Relaxed structures from a DFT study of Hf on Ir's site at the 1/2⟨110⟩ edge dislocation in Ir (Fm-3m)

They can include metastable forms and reference structures, such as a clean host or a free molecule. Learned potentials proposed many of the starting structures, and made any amorphous part.

The defect in the dipole's cell (HfIr743), relaxed in PBEsol with the first 502 atoms held:
744
Lattice="42.242 0 0 0.0701 26.5451 2.3458 0 0 9.383" pbc="T T T"
Ir 19.674 1.133 0.743
Ir 16.853 1.278 0.72
Ir 14.026 1.4 0.69
Ir 28.224 7.383 0.734
Ir 30.926 7.353 0.733
Ir 33.63 7.372 0.733
Ir 36.332 7.435 0.734
Ir 25.526 7.457 0.736
Ir 39.026 7.532 0.736
Ir 22.84 7.565 0.741
Ir 41.702 7.654 0.747
Ir 30.897 0.72 0.81
Ir 33.708 0.748 0.805
Ir 28.086 0.762 0.802
Ir 36.507 0.834 0.788
Ir 25.286 0.861 0.784
Ir 22.484 0.992 0.763
Ir 39.303 0.955 0.769
Ir 42.103 1.085 0.75
Ir 20.177 7.7 0.76
Ir 2.107 7.796 0.775
Ir 17.555 7.863 0.803
Ir 4.707 7.96 0.83
Ir 7.276 8.044 0.896
Ir 9.841 8.022 0.949
Ir 12.414 8.031 0.931
Ir 14.977 8.009 0.867
Ir 6.8 3.602 1.431
Ir 9.733 3.622 1.377
Ir 12.665 3.618 1.392
Ir 26.747 3.003 1.547
Ir 23.969 3.109 1.533
Ir 37.836 3.08 1.538
Ir 21.181 3.238 1.515
Ir 40.616 3.198 1.523
Ir 1.162 3.329 1.503
Ir 18.383 3.382 1.49
Ir 3.962 3.468 1.474
Ir 15.565 3.534 1.456
Ir 26.924 9.634 1.507
Ir 29.598 9.582 1.502
Ir 32.273 9.576 1.502
Ir 34.949 9.616 1.505
Ir 24.257 9.728 1.515
Ir 37.622 9.698 1.511
Ir 40.283 9.813 1.522
Ir 0.686 9.95 1.541
Ir 21.604 9.854 1.529
Ir 32.251 16.246 1.454
Ir 27.051 16.293 1.478
Ir 29.657 16.252 1.456
Ir 34.857 16.272 1.474
Ir 24.436 16.409 1.514
Ir 37.472 16.372 1.509
Ir 21.813 16.566 1.547
Ir 29.52 2.937 1.554
Ir 32.292 2.931 1.555
Ir 35.063 2.984 1.55
Ir 18.97 10.005 1.554
Ir 13.737 10.248 1.623
Ir 16.351 10.158 1.589
Ir 19.172 16.71 1.567
Ir 8.284 5.759 2.011
Ir 11.192 5.761 1.983
Ir 14.15 5.728 2.069
Ir 30.959 18.503 2.138
Ir 17.116 5.632 2.23
Ir 5.264 5.703 2.182
Ir 25.824 18.547 2.247
Ir 28.391 18.484 2.179
Ir 33.528 18.474 2.174
Ir 36.094 18.517 2.24
Ir 30.916 5.138 2.314
Ir 25.435 5.249 2.306
Ir 28.178 5.171 2.312
Ir 33.652 5.159 2.313
Ir 36.393 5.227 2.308
Ir 39.138 5.327 2.3
Ir 22.684 5.359 2.296
Ir 41.892 5.447 2.288
Ir 19.923 5.49 2.277
Ir 2.424 5.579 2.26
Ir 28.289 11.823 2.272
Ir 30.942 11.795 2.265
Ir 33.597 11.81 2.27
Ir 25.635 11.898 2.285
Ir 36.253 11.873 2.282
Ir 22.99 12.017 2.301
Ir 38.904 11.98 2.296
Ir 20.355 12.164 2.323
Ir 23.235 18.714 2.306
Ir 20.597 18.867 2.339
Ir 21.048 25.434 2.341
Ir 18.241 25.573 2.321
Ir 17.726 12.317 2.352
Ir 29.523 25.076 2.418
Ir 32.396 25.071 2.42
Ir 35.229 25.132 2.395
Ir 26.69 25.154 2.39
Ir 23.864 25.29 2.364
Ir 38.052 25.254 2.368
Ir 29.635 14.025 3.025
Ir 32.262 14.019 3.023
Ir 27.004 14.073 3.048
Ir 34.894 14.053 3.044
Ir 26.686 0.806 3.139
Ir 35.109 0.785 3.143
Ir 23.885 0.924 3.119
Ir 37.904 0.892 3.124
Ir 40.702 1.019 3.105
Ir 21.08 1.062 3.099
Ir 18.266 1.205 3.077
Ir 15.44 1.345 3.052
Ir 26.874 7.415 3.08
Ir 29.575 7.362 3.079
Ir 32.278 7.357 3.079
Ir 34.981 7.399 3.079
Ir 24.181 7.507 3.083
Ir 37.68 7.48 3.08
Ir 21.505 7.63 3.094
Ir 40.367 7.59 3.086
Ir 0.788 7.722 3.104
Ir 18.86 7.777 3.123
Ir 3.413 7.877 3.145
Ir 37.529 14.145 3.074
Ir 24.372 14.179 3.08
Ir 21.742 14.33 3.109
Ir 19.109 14.479 3.132
Ir 19.435 21.139 3.143
Ir 29.49 0.733 3.153
Ir 32.305 0.725 3.155
Ir 16.264 7.949 3.179
Ir 5.994 8.019 3.209
Ir 13.695 8.034 3.247
Ir 36.879 20.834 3.233
Ir 25.017 20.865 3.222
Ir 22.2 21.005 3.166
Ir 8.557 8.041 3.273
Ir 11.129 8.018 3.297
Ir 28.017 20.781 3.396
Ir 33.872 20.767 3.407
Ir 30.95 20.757 3.455
Ir 8.262 3.624 3.741
Ir 11.193 3.619 3.722
Ir 19.783 3.308 3.849
Ir 2.56 3.398 3.836
Ir 5.374 3.54 3.803
Ir 16.979 3.456 3.82
Ir 14.134 3.597 3.773
Ir 28.261 9.602 3.85
Ir 30.936 9.573 3.847
Ir 33.611 9.59 3.849
Ir 30.954 16.247 3.798
Ir 25.744 16.341 3.842
Ir 28.356 16.264 3.81
Ir 33.552 16.252 3.807
Ir 36.164 16.313 3.837
Ir 30.906 2.926 3.9
Ir 28.134 2.964 3.897
Ir 33.677 2.951 3.899
Ir 36.449 3.028 3.89
Ir 25.36 3.052 3.886
Ir 39.225 3.137 3.877
Ir 22.576 3.172 3.871
Ir 42.009 3.262 3.859
Ir 25.59 9.676 3.856
Ir 36.286 9.652 3.853
Ir 22.928 9.787 3.867
Ir 38.954 9.752 3.861
Ir 20.285 9.927 3.886
Ir 41.608 9.879 3.876
Ir 17.659 10.085 3.916
Ir 38.783 16.446 3.872
Ir 23.126 16.487 3.878
Ir 20.495 16.641 3.904
Ir 17.845 16.773 3.92
Ir 20.944 23.258 3.926
Ir 18.154 23.39 3.906
Ir 15.043 10.213 3.953
Ir 35.338 22.936 3.996
Ir 26.57 22.961 3.989
Ir 23.743 23.113 3.952
Ir 38.165 23.075 3.957
Ir 29.488 22.9 4.053
Ir 32.415 22.896 4.056
Ir 9.744 5.763 4.33
Ir 6.777 5.737 4.43
Ir 12.648 5.752 4.35
Ir 15.676 5.691 4.517
Ir 29.673 18.494 4.498
Ir 32.246 18.492 4.493
Ir 24.061 5.301 4.647
Ir 37.765 5.274 4.65
Ir 21.305 5.423 4.634
Ir 40.514 5.385 4.641
Ir 1.031 5.513 4.623
Ir 3.833 5.646 4.58
Ir 18.526 5.561 4.604
Ir 29.616 11.803 4.613
Ir 32.269 11.797 4.612
Ir 34.925 11.836 4.621
Ir 26.962 11.855 4.624
Ir 37.58 11.921 4.634
Ir 24.311 11.953 4.638
Ir 27.109 18.498 4.558
Ir 34.81 18.48 4.551
Ir 24.535 18.626 4.624
Ir 37.382 18.587 4.618
Ir 29.547 5.148 4.66
Ir 32.284 5.142 4.66
Ir 26.807 5.205 4.655
Ir 35.022 5.188 4.657
Ir 40.225 12.045 4.651
Ir 21.671 12.089 4.657
Ir 19.04 12.241 4.683
Ir 16.41 12.382 4.713
Ir 21.922 18.794 4.672
Ir 19.265 18.933 4.693
Ir 25.277 25.217 4.721
Ir 36.641 25.188 4.726
Ir 39.46 25.323 4.703
Ir 22.454 25.363 4.698
Ir 19.644 25.504 4.677
Ir 16.84 25.638 4.656
Ir 28.104 25.104 4.752
Ir 30.959 25.069 4.769
Ir 33.817 25.09 4.755
Ir 19.675 1.132 5.434
Ir 42.103 1.085 5.442
Ir 16.853 1.279 5.411
Ir 14.027 1.4 5.381
Ir 28.224 7.383 5.425
Ir 30.926 7.353 5.424
Ir 33.63 7.372 5.425
Ir 36.332 7.435 5.425
Ir 25.526 7.457 5.427
Ir 39.026 7.532 5.428
Ir 22.84 7.565 5.433
Ir 41.702 7.653 5.439
Ir 28.32 14.043 5.38
Ir 30.949 14.017 5.367
Ir 33.577 14.03 5.377
Ir 25.687 14.118 5.41
Ir 36.212 14.091 5.404
Ir 38.845 14.211 5.434
Ir 23.057 14.252 5.441
Ir 30.897 0.719 5.501
Ir 33.708 0.748 5.496
Ir 28.086 0.762 5.494
Ir 36.507 0.834 5.479
Ir 25.286 0.861 5.475
Ir 22.484 0.992 5.455
Ir 39.303 0.955 5.46
Ir 20.177 7.7 5.451
Ir 2.107 7.796 5.467
Ir 17.555 7.863 5.494
Ir 4.706 7.96 5.521
Ir 20.427 14.406 5.467
Ir 17.789 14.546 5.487
Ir 23.603 20.935 5.532
Ir 38.296 20.897 5.538
Ir 20.814 21.075 5.497
Ir 18.057 21.2 5.483
Ir 7.276 8.044 5.588
Ir 9.841 8.022 5.641
Ir 12.414 8.031 5.622
Ir 14.977 8.009 5.559
Ir 26.485 20.814 5.643
Ir 35.393 20.793 5.664
Ir 29.5 20.763 5.789
Ir 32.4 20.757 5.793
Ir 15.564 3.534 6.148
Ir 6.8 3.602 6.122
Ir 9.733 3.622 6.068
Ir 12.665 3.618 6.084
Ir 32.252 16.246 6.146
Ir 29.657 16.252 6.147
Ir 29.52 2.937 6.245
Ir 32.292 2.931 6.246
Ir 26.747 3.003 6.238
Ir 35.063 2.984 6.241
Ir 23.969 3.109 6.225
Ir 37.836 3.08 6.229
Ir 21.181 3.238 6.207
Ir 40.616 3.198 6.214
Ir 1.162 3.329 6.194
Ir 18.384 3.381 6.181
Ir 3.962 3.468 6.166
Ir 26.924 9.634 6.198
Ir 29.598 9.582 6.194
Ir 32.273 9.576 6.193
Ir 34.949 9.616 6.197
Ir 24.257 9.728 6.206
Ir 37.622 9.698 6.203
Ir 40.283 9.813 6.213
Ir 0.686 9.95 6.232
Ir 21.604 9.854 6.221
Ir 18.97 10.005 6.245
Ir 27.051 16.293 6.17
Ir 34.857 16.272 6.165
Ir 24.436 16.409 6.206
Ir 37.472 16.372 6.201
Ir 21.813 16.566 6.238
Ir 13.737 10.248 6.314
Ir 16.351 10.158 6.28
Ir 19.172 16.71 6.259
Ir 25.15 23.037 6.315
Ir 36.757 23.004 6.319
Ir 22.343 23.187 6.283
Ir 19.548 23.326 6.261
Ir 28.011 22.911 6.367
Ir 30.954 22.9 6.408
Ir 33.889 22.899 6.375
Ir 8.284 5.759 6.702
Ir 11.192 5.761 6.675
Ir 14.15 5.728 6.76
Ir 30.959 18.503 6.829
Ir 17.116 5.632 6.922
Ir 5.264 5.703 6.873
Ir 25.824 18.547 6.938
Ir 28.391 18.484 6.871
Ir 33.528 18.475 6.865
Ir 36.094 18.518 6.931
Ir 30.916 5.138 7.006
Ir 25.435 5.249 6.998
Ir 28.178 5.17 7.004
Ir 33.652 5.159 7.005
Ir 36.393 5.227 7
Ir 39.138 5.327 6.992
Ir 22.684 5.359 6.987
Ir 41.892 5.447 6.98
Ir 19.923 5.49 6.968
Ir 2.424 5.579 6.952
Ir 28.289 11.823 6.963
Ir 30.942 11.795 6.957
Ir 33.597 11.81 6.962
Ir 25.635 11.898 6.976
Ir 36.253 11.873 6.973
Ir 22.99 12.017 6.993
Ir 38.904 11.98 6.988
Ir 20.355 12.164 7.015
Ir 17.726 12.317 7.043
Ir 23.235 18.714 6.997
Ir 20.597 18.867 7.031
Ir 21.048 25.434 7.033
Ir 18.241 25.573 7.013
Ir 29.523 25.076 7.109
Ir 32.396 25.071 7.111
Ir 35.229 25.132 7.087
Ir 26.691 25.154 7.082
Ir 23.864 25.29 7.055
Ir 38.052 25.254 7.06
Ir 15.44 1.345 7.743
Ir 29.635 14.025 7.717
Ir 32.262 14.019 7.715
Ir 27.004 14.073 7.74
Ir 34.894 14.053 7.735
Ir 29.49 0.733 7.845
Ir 32.305 0.726 7.846
Ir 26.686 0.806 7.831
Ir 35.109 0.785 7.834
Ir 23.885 0.924 7.811
Ir 37.904 0.892 7.816
Ir 40.702 1.019 7.797
Ir 21.08 1.062 7.791
Ir 18.266 1.205 7.769
Ir 26.874 7.415 7.772
Ir 29.575 7.362 7.77
Ir 32.278 7.357 7.77
Ir 34.981 7.399 7.771
Ir 24.181 7.507 7.775
Ir 37.68 7.48 7.772
Ir 21.505 7.63 7.786
Ir 40.367 7.59 7.777
Ir 0.788 7.722 7.796
Ir 18.86 7.777 7.815
Ir 3.413 7.877 7.837
Ir 37.529 14.145 7.766
Ir 24.372 14.179 7.771
Ir 21.742 14.33 7.801
Ir 19.109 14.479 7.824
Ir 19.435 21.139 7.835
Ir 16.264 7.949 7.87
Ir 5.994 8.019 7.9
Ir 13.695 8.034 7.938
Ir 36.879 20.834 7.925
Ir 25.017 20.865 7.913
Ir 22.2 21.005 7.857
Ir 8.558 8.041 7.964
Ir 11.129 8.018 7.988
Ir 28.017 20.781 8.088
Ir 30.95 20.757 8.147
Ir 33.872 20.767 8.099
Ir 8.262 3.625 8.433
Ir 11.194 3.619 8.413
Ir 19.783 3.308 8.541
Ir 2.56 3.398 8.527
Ir 5.374 3.54 8.494
Ir 16.979 3.456 8.511
Ir 14.134 3.597 8.465
Ir 28.261 9.602 8.542
Ir 30.935 9.573 8.539
Ir 33.611 9.59 8.54
Ir 25.59 9.676 8.547
Ir 36.286 9.652 8.545
Ir 30.954 16.247 8.49
Ir 25.744 16.341 8.533
Ir 28.356 16.264 8.501
Ir 33.552 16.252 8.499
Ir 36.164 16.312 8.528
Ir 30.906 2.926 8.592
Ir 28.134 2.964 8.589
Ir 33.677 2.951 8.591
Ir 36.449 3.028 8.582
Ir 25.359 3.052 8.578
Ir 39.225 3.137 8.568
Ir 22.576 3.172 8.562
Ir 42.009 3.262 8.551
Ir 22.928 9.787 8.558
Ir 38.954 9.752 8.553
Ir 20.285 9.927 8.577
Ir 41.608 9.879 8.567
Ir 17.659 10.085 8.608
Ir 15.043 10.213 8.644
Ir 38.783 16.446 8.564
Ir 23.126 16.487 8.569
Ir 20.495 16.641 8.596
Ir 17.845 16.773 8.612
Ir 23.743 23.113 8.644
Ir 38.165 23.075 8.649
Ir 20.944 23.258 8.617
Ir 18.154 23.39 8.598
Ir 29.487 22.9 8.744
Ir 32.415 22.896 8.747
Ir 35.338 22.936 8.687
Ir 26.57 22.961 8.68
Ir 9.744 5.764 9.022
Ir 12.648 5.752 9.041
Ir 6.776 5.737 9.122
Ir 15.676 5.691 9.209
Ir 27.109 18.498 9.25
Ir 29.673 18.494 9.189
Ir 32.246 18.492 9.185
Ir 34.81 18.48 9.243
Ir 26.807 5.205 9.347
Ir 35.022 5.188 9.348
Ir 24.061 5.301 9.339
Ir 37.765 5.274 9.342
Ir 21.305 5.423 9.326
Ir 40.515 5.385 9.332
Ir 1.031 5.513 9.315
Ir 3.833 5.646 9.271
Ir 18.526 5.561 9.295
Ir 29.616 11.803 9.304
Ir 32.269 11.797 9.303
Ir 34.925 11.836 9.313
Ir 26.962 11.855 9.315
Ir 37.58 11.921 9.326
Ir 24.311 11.953 9.33
Ir 40.225 12.045 9.342
Ir 21.671 12.089 9.349
Ir 24.535 18.626 9.316
Ir 37.382 18.586 9.31
Ir 16.84 25.638 9.348
Ir 29.547 5.148 9.351
Ir 32.284 5.142 9.352
Ir 19.04 12.241 9.374
Ir 16.41 12.382 9.404
Ir 21.922 18.794 9.363
Ir 19.265 18.933 9.385
Ir 28.104 25.105 9.444
Ir 33.817 25.09 9.447
Ir 25.277 25.217 9.413
Ir 36.641 25.188 9.417
Ir 39.46 25.323 9.395
Ir 22.454 25.363 9.389
Ir 19.644 25.504 9.369
Ir 30.959 25.069 9.461
Ir 28.32 14.043 10.071
Ir 30.949 14.017 10.059
Ir 33.577 14.03 10.068
Ir 25.687 14.118 10.101
Ir 36.212 14.091 10.096
Ir 38.845 14.211 10.126
Ir 23.057 14.252 10.132
Ir 20.427 14.406 10.159
Ir 17.789 14.546 10.179
Ir 23.603 20.935 10.224
Ir 38.296 20.897 10.23
Ir 20.814 21.075 10.189
Ir 18.057 21.2 10.175
Ir 26.485 20.814 10.335
Ir 35.392 20.793 10.356
Ir 29.5 20.763 10.481
Ir 32.401 20.757 10.484
Ir 25.15 23.037 11.006
Ir 36.757 23.004 11.011
Ir 22.343 23.187 10.975
Ir 19.548 23.326 10.952
Ir 28.011 22.911 11.059
Ir 30.954 22.9 11.099
Ir 33.889 22.899 11.067
Ir 2.666 1.223 0.73
Ir 5.489 1.354 0.706
Ir 8.315 1.441 0.678
Ir 11.184 1.452 0.668
Ir 40.093 16.52 1.542
Ir 3.312 10.098 1.571
Ir 5.931 10.221 1.607
Ir 8.54 10.269 1.633
Ir 11.137 10.269 1.639
Ir 0.488 16.66 1.563
Ir 3.145 16.784 1.577
Ir 16.516 16.826 1.579
Ir 5.809 16.86 1.581
Ir 8.505 16.916 1.584
Ir 11.173 16.943 1.589
Ir 13.848 16.905 1.585
Ir 41.544 12.114 2.315
Ir 1.935 12.259 2.34
Ir 38.68 18.671 2.3
Ir 41.311 18.821 2.337
Ir 40.862 25.39 2.347
Ir 1.422 25.524 2.327
Ir 4.219 25.654 2.307
Ir 7.017 25.749 2.289
Ir 15.442 25.697 2.3
Ir 12.64 25.78 2.284
Ir 4.568 12.389 2.371
Ir 15.095 12.432 2.384
Ir 7.204 12.477 2.4
Ir 9.836 12.496 2.417
Ir 12.463 12.489 2.41
Ir 1.709 18.949 2.353
Ir 17.925 18.994 2.352
Ir 4.403 19.054 2.356
Hf 7.129 19.138 2.359
Ir 15.236 19.091 2.356
Ir 9.857 19.168 2.357
Ir 12.565 19.151 2.358
Ir 6.9 1.405 3.037
Ir 12.609 1.436 3.022
Ir 9.745 1.453 3.014
Ir 1.264 1.152 3.086
Ir 4.074 1.291 3.065
Ir 40.16 14.283 3.102
Ir 0.553 14.429 3.125
Ir 3.196 14.561 3.144
Ir 16.466 14.604 3.149
Ir 0.22 21.096 3.147
Ir 2.976 21.213 3.134
Ir 5.709 21.329 3.134
Ir 13.944 21.342 3.127
Ir 16.685 21.255 3.132
Ir 8.479 21.392 3.129
Ir 11.204 21.383 3.122
Ir 5.848 14.658 3.16
Ir 8.505 14.712 3.17
Ir 11.158 14.724 3.171
Ir 13.814 14.687 3.163
Ir 39.697 20.964 3.17
Ir 2.001 10.023 3.9
Ir 4.622 10.168 3.934
Ir 41.411 16.594 3.9
Ir 1.817 16.73 3.915
Ir 4.486 16.842 3.925
Ir 7.155 16.896 3.946
Ir 9.828 16.949 3.933
Ir 12.508 16.934 3.931
Ir 15.182 16.872 3.929
Ir 40.96 23.215 3.931
Ir 1.501 23.345 3.912
Ir 4.262 23.484 3.905
Ir 15.377 23.503 3.893
Ir 7.058 23.554 3.884
Ir 9.853 23.622 3.889
Ir 12.608 23.578 3.884
Ir 7.237 10.255 3.968
Ir 9.84 10.272 3.984
Ir 12.435 10.264 3.979
Ir 5.619 25.71 4.644
Ir 14.044 25.747 4.638
Ir 8.418 25.788 4.628
Ir 11.234 25.8 4.627
Ir 0.619 12.187 4.672
Ir 3.252 12.331 4.699
Ir 5.885 12.438 4.731
Ir 13.778 12.468 4.744
Ir 39.987 18.75 4.668
Ir 0.394 18.889 4.696
Ir 3.077 19.008 4.703
Ir 16.585 19.047 4.701
Ir 5.765 19.097 4.721
Ir 13.893 19.127 4.706
Ir 8.492 19.156 4.721
Ir 11.187 19.166 4.705
Ir 42.262 25.459 4.684
Ir 2.82 25.589 4.665
Ir 8.522 12.49 4.756
Ir 11.149 12.5 4.761
Ir 2.667 1.221 5.422
Ir 5.488 1.356 5.396
Ir 8.315 1.442 5.367
Ir 11.182 1.45 5.361
Ir 41.477 14.357 5.46
Ir 1.872 14.496 5.48
Ir 4.522 14.617 5.497
Ir 7.177 14.667 5.528
Ir 9.831 14.726 5.517
Ir 12.487 14.71 5.513
Ir 15.14 14.651 5.502
Ir 41.086 21.03 5.501
Ir 1.602 21.156 5.484
Ir 4.348 21.267 5.475
Ir 7.095 21.341 5.466
Ir 15.313 21.302 5.474
Ir 9.837 21.386 5.466
Ir 12.57 21.367 5.467
Ir 40.094 16.521 6.233
Ir 5.67 23.51 6.229
Ir 13.99 23.545 6.232
Ir 16.765 23.45 6.245
Ir 8.447 23.58 6.221
Ir 11.221 23.595 6.231
Ir 3.313 10.099 6.262
Ir 5.931 10.22 6.299
Ir 8.541 10.267 6.325
Ir 11.137 10.271 6.329
Ir 0.49 16.664 6.255
Ir 3.146 16.786 6.267
Ir 16.515 16.827 6.271
Ir 5.818 16.881 6.281
Ir 8.495 16.936 6.285
Ir 11.172 16.943 6.278
Ir 13.846 16.908 6.277
Ir 39.564 23.146 6.288
Ir 0.113 23.28 6.266
Ir 2.892 23.405 6.253
Ir 41.544 12.114 7.006
Ir 1.935 12.259 7.03
Ir 38.677 18.672 6.992
Ir 41.307 18.822 7.029
Ir 1.727 18.95 7.044
Ir 17.929 18.994 7.044
Ir 4.396 19.055 7.048
Ir 7.128 19.132 7.049
Ir 15.24 19.091 7.048
Ir 9.865 19.167 7.05
Ir 12.546 19.152 7.049
Ir 40.862 25.39 7.039
Ir 1.42 25.524 7.021
Ir 4.219 25.651 7
Ir 15.442 25.697 6.993
Ir 7.017 25.751 6.982
Ir 9.826 25.802 6.972
Ir 12.641 25.781 6.978
Ir 4.568 12.393 7.06
Ir 15.095 12.433 7.074
Ir 7.204 12.474 7.091
Ir 9.836 12.501 7.107
Ir 12.463 12.489 7.1
Ir 6.901 1.407 7.727
Ir 12.612 1.437 7.713
Ir 9.742 1.453 7.706
Ir 1.263 1.153 7.778
Ir 4.076 1.291 7.756
Ir 40.16 14.284 7.793
Ir 0.552 14.429 7.816
Ir 3.193 14.56 7.833
Ir 16.466 14.604 7.84
Ir 0.223 21.095 7.838
Ir 2.976 21.214 7.83
Ir 5.723 21.308 7.814
Ir 13.941 21.339 7.817
Ir 16.684 21.254 7.824
Ir 8.465 21.369 7.81
Ir 11.204 21.382 7.817
Ir 5.847 14.66 7.856
Ir 8.507 14.715 7.866
Ir 11.162 14.723 7.86
Ir 13.814 14.687 7.854
Ir 39.699 20.964 7.861
Ir 2.002 10.026 8.592
Ir 4.622 10.167 8.626
Ir 41.411 16.594 8.591
Ir 1.817 16.729 8.611
Ir 4.479 16.834 8.622
Ir 7.156 16.919 8.628
Ir 9.836 16.942 8.629
Ir 12.508 16.933 8.627
Ir 15.182 16.872 8.62
Ir 40.962 23.214 8.622
Ir 1.503 23.344 8.604
Ir 4.286 23.459 8.588
Ir 15.375 23.502 8.583
Ir 7.059 23.575 8.556
Ir 9.83 23.594 8.573
Ir 12.605 23.577 8.576
Ir 7.238 10.256 8.656
Ir 9.841 10.27 8.676
Ir 12.435 10.266 8.67
Ir 5.616 25.709 9.336
Ir 14.042 25.745 9.329
Ir 8.421 25.787 9.32
Ir 11.233 25.799 9.319
Ir 0.618 12.186 9.363
Ir 3.252 12.331 9.391
Ir 5.887 12.436 9.422
Ir 8.52 12.487 9.448
Ir 13.779 12.466 9.435
Ir 39.987 18.75 9.359
Ir 0.394 18.889 9.381
Ir 3.077 19.005 9.392
Ir 16.585 19.046 9.392
Ir 5.765 19.097 9.379
Ir 13.893 19.127 9.391
Ir 8.491 19.155 9.378
Ir 11.187 19.165 9.394
Ir 42.264 25.458 9.375
Ir 2.822 25.588 9.356
Ir 11.15 12.5 9.453
Ir 7.095 21.366 10.146
Ir 41.476 14.356 10.151
Ir 1.868 14.495 10.172
Ir 4.507 14.587 10.182
Ir 7.177 14.691 10.203
Ir 9.845 14.696 10.204
Ir 12.491 14.709 10.205
Ir 15.142 14.65 10.193
Ir 41.086 21.031 10.192
Ir 1.601 21.155 10.18
Ir 4.356 21.261 10.171
Ir 15.312 21.302 10.166
Ir 9.829 21.379 10.162
Ir 12.571 21.365 10.163
Ir 2.897 23.404 10.94
Ir 5.672 23.513 10.926
Ir 13.99 23.545 10.925
Ir 16.765 23.45 10.936
Ir 8.445 23.583 10.918
Ir 11.216 23.593 10.919
Ir 39.563 23.146 10.98
Ir 0.112 23.28 10.958
Ir 9.826 25.805 11.662
